Relaxed structures: K0.5Na0.5Ta0.25Nb0.75O3/LaAl0.5Sc0.5O3 on BaTiO3(001)

Each layer is strained to the substrate's lattice, and an alloy is one ordered cell. In a superlattice, the layers' middles were held while the interfaces relaxed.

Bulk K0.5Na0.5Ta0.25Nb0.75O3, strained in its (001) plane, started from a⁻a⁻c⁻ tilts (K0.5Na0.5Ta0.25Nb0.75O3), relaxed in r2SCAN:
{"group": "P2/m", "cell": {"a": 5.649, "b": 5.649, "c": 7.924, "beta": 90.0}, "sites": [["K", "2m", 0.5, 0, 0.7496], ["Na", "2n", 0, 0.5, 0.2507], ["Nb", "1c", 0, 0, 0.5], ["Nb", "1e", 0.5, 0.5, 0], ["Nb", "1h", 0.5, 0.5, 0.5], ["O", "2m", 0.0001, 0, 0.25], ["O", "2n", 0.4999, 0.5, 0.25], ["O", "4o", 0.2477, 0.2519, 0], ["O", "4o", 0.2478, 0.2522, 0.5], ["Ta", "1a", 0, 0, 0]]}

A superlattice of the two layers (6 Al, 5 K, 13 La, 6 Na, 8 Nb, 72 O, 7 Sc and 3 Ta atoms), relaxed in r2SCAN:
120
Lattice="5.649 0 0 0 5.649 0 0.038 -0.0009 46.9597" pbc="T T T"
O 4.109 1.164 0.001
Sc 2.86 2.842 0.048
Ta 5.628 5.636 0.091
O 4.57 3.995 0.202
O 0.167 0.114 1.992
K 2.867 5.626 2.026
O 2.544 2.8 2.079
Na 0.117 2.833 2.194
O 4.196 1.399 3.925
Nb 2.953 2.828 3.938
O 4.255 4.211 3.878
Nb 0.134 0.023 4.029
O 1.383 4.277 4.043
O 1.327 1.465 4.115
K 2.862 0.004 5.965
O 2.814 2.847 5.961
Na 0.152 2.851 6.012
O 5.583 5.628 5.966
Ta 5.649 0 7.924
O 1.4 1.422 7.923
O 4.251 1.423 7.924
Nb 2.825 2.824 7.924
O 1.398 4.225 7.925
O 4.249 4.226 7.926
K 2.825 -0.001 9.909
O 5.65 0.002 9.905
O 2.824 2.823 9.905
Na 5.65 2.824 9.911
Nb 5.649 -0.001 11.887
O 1.401 1.423 11.888
O 4.25 1.425 11.887
Nb 2.825 2.824 11.887
O 1.399 4.223 11.886
O 4.249 4.225 11.885
K 2.825 0 13.865
O 2.826 2.825 13.868
Na 5.649 2.824 13.863
O 5.648 5.646 13.868
O 1.366 1.432 15.782
Nb 2.905 2.828 15.843
O 1.371 4.222 15.825
Ta 0.091 0.016 15.857
O 4.22 1.418 15.88
O 4.226 4.218 15.907
Na 0.14 2.913 17.696
O 0.104 0.031 17.836
K 2.839 0.006 17.782
O 2.629 2.765 17.822
O 4.461 4.001 19.566
O 4.067 1.166 19.747
Nb 2.924 2.95 19.789
Nb 5.639 0.109 19.856
O 1.31 1.46 20.047
O 1.65 4.375 20.008
O 3.176 2.759 21.676
O 5.347 5.508 21.752
La 2.805 0.17 21.962
Na 0.029 3.008 21.962
O 1.272 1.458 23.421
O 1.546 4.475 23.491
Sc 2.802 2.844 23.734
Al 0.04 5.637 23.727
O 4.159 1.193 23.94
O 4.416 4.191 24.021
O 0.415 0.105 25.577
La 5.618 2.688 25.588
O 2.41 2.893 25.744
La 2.858 5.513 25.672
O 4.039 1.312 27.279
O 4.351 4.024 27.271
Sc 5.659 0.01 27.591
Al 2.843 2.827 27.594
O 1.341 1.624 27.91
O 1.652 4.357 27.9
O 3.275 2.748 29.445
La 2.805 0.153 29.528
La 0.047 2.978 29.521
O 5.228 5.562 29.622
O 1.215 1.519 31.154
O 1.516 4.442 31.162
Al 5.664 -0.001 31.472
Sc 2.839 2.824 31.472
O 4.163 1.205 31.782
O 4.463 4.128 31.79
O 0.452 0.084 33.319
La 5.636 2.673 33.403
La 2.873 5.498 33.413
O 2.408 2.908 33.497
O 4.045 1.304 35.026
O 4.346 4.029 35.034
Sc 5.67 -0.001 35.344
Al 2.845 2.824 35.344
O 1.344 1.618 35.654
O 1.645 4.343 35.662
O 3.282 2.739 37.191
La 2.817 0.149 37.275
La 0.055 2.974 37.285
O 5.238 5.563 37.369
O 1.233 1.514 38.883
O 1.526 4.436 38.903
Al 5.677 0 39.194
Sc 2.853 2.821 39.202
O 4.182 1.208 39.511
O 4.472 4.132 39.523
O 0.467 0.088 41.024
La 5.655 2.674 41.121
La 2.891 5.499 41.124
O 2.423 2.877 41.217
O 4.352 4.028 42.725
O 4.069 1.302 42.77
Sc 0.048 5.625 43.014
Al 2.851 2.829 43.062
O 1.648 4.327 43.331
O 1.364 1.593 43.37
La 2.841 0.162 44.943
O 3.271 2.784 44.908
La 0.039 2.938 44.995
O 5.282 5.482 45.02
O 1.294 1.471 46.566
O 1.59 4.424 46.595
